Relaxed structures from a DFT study of Al substituting for Ni at the coincidence interface of NiAl(110) with Ta-terminated WC-type TaN(0001)

They can include metastable forms and reference structures, such as a clean host or a free molecule. Learned potentials proposed many of the starting structures, and made any amorphous part.

A slab (Al78N60Ni78Ta80), relaxed in r2SCAN with the first 66 atoms held:
296
Lattice="-8.5906 8.0993 0 -5.7271 -12.149 0 0 0 34.22" pbc="T T F"
N -5.776 -12.077 13.678
N -7.926 -10.06 13.691
N -5.057 -9.253 13.666
N -7.192 -7.238 13.715
N -4.347 -6.405 13.658
N -9.377 -5.212 13.719
N -6.496 -4.389 13.7
N -3.619 -3.574 13.664
N -11.529 -3.186 13.681
N -8.662 -2.391 13.712
N -5.774 -1.571 13.706
N -2.891 -0.736 13.701
N -10.801 -0.348 13.687
N -7.946 0.446 13.712
N -5.075 1.257 13.721
N -10.095 2.502 13.665
N -7.24 3.281 13.685
N -4.354 4.089 13.689
N -9.35 5.323 13.689
N -6.504 6.116 13.692
Ta -6.258 -10.439 15.127
Ta -10.57 -6.49 15.116
Ta -4.807 -4.744 15.087
Ta -12.706 -4.4 15.136
Ta -1.972 -3.976 15.134
Ta -4.045 -1.955 15.143
Ta -12.017 -1.556 15.139
Ta -1.183 -1.141 15.142
Ta -11.3 1.288 15.13
Ta -8.502 2.066 15.136
Ta -8.389 -8.433 15.154
Ta -5.473 -7.631 15.151
Ta -7.681 -5.612 15.211
Ta -9.924 -3.611 15.167
Ta -6.971 -2.798 15.161
Ta -9.159 -0.771 15.153
Ta -6.274 0.002 15.209
Ta -3.388 0.92 15.209
Ta -5.632 2.887 15.154
Ta -7.689 4.861 15.161
Ni -6.776 -7.657 17.292
Ni -6.16 -3.87 17.343
Ni -3.618 -3.742 17.341
Ni -8.66 -3.427 17.311
Ni -9.226 4.608 17.335
Al -5 -9.488 17.447
Ni -9.249 -7.402 17.401
Al -4.876 -5.99 17.439
Ni -12.14 -3.371 17.392
Ni -11.786 0.283 17.415
Ni -0.622 0.339 17.368
Ni -8.971 0.642 17.386
Ni -6.026 4.74 17.429
Al -7.783 -9.829 17.483
Al -10.506 -5.218 17.467
Al -10.401 -1.681 17.462
Al -2.237 -1.731 17.526
Al -7.613 -1.33 17.498
Al -10.517 2.52 17.458
Al -7.501 2.811 17.491
Al -7.726 6.531 17.461
Al -5.051 -1.598 17.575
Ni -3.52 0.257 17.595
Ni -6.215 0.777 17.558
Al -4.656 2.576 17.6
Al -7.745 -5.571 17.841
Ta -6.258 -10.475 6.503
Ta -8.406 -8.45 6.508
Ta -5.543 -7.64 6.502
Ta -10.552 -6.427 6.508
Ta -7.69 -5.615 6.509
Ta -4.827 -4.804 6.502
Ta -12.7 -4.401 6.503
Ta -1.962 -3.995 6.5
Ta -9.836 -3.592 6.508
Ta -6.974 -2.78 6.509
Ta -4.111 -1.969 6.506
Ta -11.984 -1.567 6.502
Ta -1.247 -1.16 6.503
Ta -9.12 -0.757 6.507
Ta -6.257 0.054 6.511
Ta -3.395 0.864 6.509
Ta -11.268 1.269 6.5
Ta -8.403 2.077 6.505
Ta -5.541 2.887 6.509
Ta -7.688 4.913 6.504
N -5.781 -12.094 7.971
N -7.931 -10.069 7.976
N -5.066 -9.259 7.97
N -7.215 -7.234 7.976
N -4.35 -6.424 7.968
N -12.223 -6.021 7.973
N -9.361 -5.211 7.978
N -6.5 -4.399 7.976
N -3.634 -3.587 7.97
N -11.507 -3.186 7.973
N -8.645 -2.376 7.978
N -5.783 -1.565 7.979
N -2.918 -0.753 7.975
N -10.791 -0.351 7.971
N -7.928 0.458 7.977
N -5.066 1.268 7.98
N -10.076 2.485 7.969
N -7.212 3.293 7.975
N -4.35 4.103 7.978
N -9.36 5.32 7.97
Ta -6.262 -10.47 9.376
Ta -8.41 -8.447 9.384
Ta -5.546 -7.635 9.376
Ta -10.557 -6.424 9.383
Ta -7.695 -5.612 9.387
Ta -4.831 -4.8 9.374
Ta -12.704 -4.398 9.377
Ta -1.965 -3.99 9.373
Ta -9.841 -3.589 9.384
Ta -6.978 -2.778 9.386
Ta -4.114 -1.965 9.381
Ta -11.988 -1.563 9.376
Ta -1.249 -1.156 9.378
Ta -9.125 -0.754 9.383
Ta -6.262 0.056 9.39
Ta -3.398 0.868 9.387
Ta -11.272 1.273 9.372
Ta -8.409 2.08 9.379
Ta -5.546 2.889 9.386
Ta -7.693 4.916 9.378
N -5.781 -12.09 10.821
N -7.933 -10.067 10.83
N -5.067 -9.255 10.82
N -7.216 -7.228 10.834
N -4.351 -6.42 10.815
N -9.36 -5.211 10.836
N -6.505 -4.399 10.831
N -3.634 -3.581 10.819
N -11.509 -3.185 10.825
N -8.648 -2.376 10.834
N -5.784 -1.563 10.836
N -2.918 -0.748 10.831
N -10.793 -0.349 10.823
N -7.93 0.457 10.834
N -5.067 1.267 10.839
N -10.078 2.487 10.818
N -7.216 3.291 10.829
N -4.353 4.099 10.832
N -9.36 5.325 10.822
N -6.499 6.127 10.825
Ta -4.83 -4.795 12.249
Ta -6.259 -10.466 12.259
Ta -8.408 -8.447 12.274
Ta -5.544 -7.629 12.261
Ta -10.557 -6.43 12.268
Ta -7.693 -5.613 12.292
Ta -12.704 -4.401 12.261
Ta -1.963 -3.984 12.253
Ta -9.843 -3.593 12.277
Ta -6.981 -2.778 12.279
Ta -4.11 -1.957 12.27
Ta -11.988 -1.561 12.26
Ta -1.246 -1.15 12.267
Ta -9.127 -0.759 12.274
Ta -6.261 0.051 12.289
Ta -3.397 0.869 12.286
Ta -11.273 1.277 12.255
Ta -8.413 2.075 12.266
Ta -5.548 2.88 12.277
Ta -7.694 4.914 12.266
Ni -3.434 -5.67 19.428
Al -13.468 -3.558 19.447
Ni -11.995 -1.538 19.423
Ni -6.353 -9.676 19.49
Al -4.87 -7.682 19.483
Al -10.544 -7.567 19.539
Ni -11.954 -5.513 19.453
Al -4.856 -3.612 19.5
Al -2.026 -3.606 19.461
Al -10.519 -3.491 19.488
Ni -9.029 -1.5 19.508
Al -2.007 0.427 19.516
Al -10.501 0.481 19.459
Al -7.67 0.562 19.531
Ni -9.089 2.552 19.455
Al -7.677 4.611 19.463
Ni -9.185 6.549 19.459
Al -7.747 -7.633 19.557
Ni -6.206 -5.629 19.613
Al -7.642 -3.534 19.556
Ni -3.508 -1.57 19.588
Ni -6.282 -1.499 19.619
Al -4.859 0.507 19.599
Ni -3.383 2.486 19.603
Ni -6.215 2.579 19.572
Ni -9.198 -5.555 19.652
Al -4.841 -9.632 21.499
Ni -6.26 -7.593 21.541
Ni -12.019 -3.537 21.476
Ni -3.409 -3.529 21.521
Al -10.561 -1.537 21.504
Al -1.972 -1.538 21.54
Ni -11.973 0.471 21.48
Ni -9.135 0.494 21.534
Ni -0.544 0.487 21.518
Al -10.566 2.519 21.492
Al -7.719 2.533 21.541
Ni -9.143 4.547 21.467
Ni -6.281 4.527 21.529
Al -7.709 6.571 21.497
Al -7.689 -9.628 21.577
Ni -9.144 -7.583 21.588
Al -10.614 -5.568 21.582
Al -7.691 -5.58 21.583
Al -4.791 -5.593 21.561
Ni -9.135 -3.573 21.55
Ni -6.247 -3.573 21.577
Al -7.709 -1.533 21.588
Al -4.854 -1.525 21.609
Ni -6.285 0.517 21.602
Ni -3.401 0.487 21.591
Al -4.83 2.525 21.595
Al -4.815 -7.596 23.545
Al -13.424 -3.553 23.539
Al -10.59 -3.563 23.549
Al -1.962 -3.548 23.54
Al -10.575 0.491 23.543
Al -7.725 4.54 23.542
Ni -6.241 -9.617 23.571
Al -7.686 -7.598 23.578
Ni -12.03 -5.594 23.578
Ni -9.147 -5.586 23.598
Ni -6.247 -5.567 23.596
Ni -3.381 -5.565 23.571
Al -7.709 -3.559 23.578
Al -4.816 -3.547 23.58
Ni -11.999 -1.531 23.554
Ni -9.162 -1.544 23.579
Ni -6.277 -1.537 23.611
Ni -3.383 -1.511 23.598
Al -7.725 0.485 23.582
Al -4.838 0.5 23.598
Al -1.954 0.508 23.573
Ni -9.153 2.509 23.566
Ni -6.298 2.508 23.591
Ni -3.398 2.534 23.599
Al -4.861 4.54 23.58
Ni -9.124 6.581 23.567
Ni -6.252 -11.646 25.575
Al -7.686 -9.618 25.599
Al -4.829 -9.623 25.591
Ni -9.136 -7.602 25.573
Ni -6.244 -7.592 25.567
Al -10.587 -5.589 25.598
Al -7.7 -5.578 25.604
Al -4.817 -5.57 25.598
Ni -12.01 -3.557 25.567
Ni -9.157 -3.566 25.567
Ni -6.264 -3.554 25.577
Ni -3.382 -3.54 25.574
Al -10.578 -1.538 25.594
Al -7.719 -1.539 25.605
Al -4.832 -1.524 25.613
Al -1.957 -1.522 25.603
Ni -11.99 0.495 25.57
Ni -9.157 0.487 25.578
Ni -6.287 0.491 25.584
Ni -3.388 0.5 25.581
Al -10.564 2.523 25.596
Al -7.722 2.512 25.601
Al -4.844 2.517 25.606
Ni -9.138 4.544 25.566
Ni -6.298 4.53 25.573
Al -7.709 6.565 25.599
Ni -6.257 -9.624 27.511
Ni -12.009 -5.586 27.517
Ni -9.146 -5.585 27.505
Ni -6.256 -5.574 27.506
Ni -3.397 -5.575 27.517
Ni -12 -1.531 27.513
Ni -9.149 -1.536 27.512
Ni -6.278 -1.532 27.513
Ni -3.392 -1.524 27.517
Ni -9.145 2.514 27.52
Ni -6.285 2.514 27.511
Ni -3.398 2.523 27.506
Ni -9.127 6.574 27.522
Al -7.694 -7.6 27.683
Al -4.832 -7.599 27.695
Al -13.425 -3.553 27.7
Al -10.574 -3.562 27.694
Al -7.71 -3.559 27.686
Al -1.968 -3.551 27.699
Al -4.831 -3.548 27.69
Al -10.573 0.491 27.7
Al -7.712 0.488 27.697
Al -4.838 0.496 27.689
Al -1.966 0.504 27.697
Al -7.712 4.539 27.697
Al -4.846 4.538 27.685
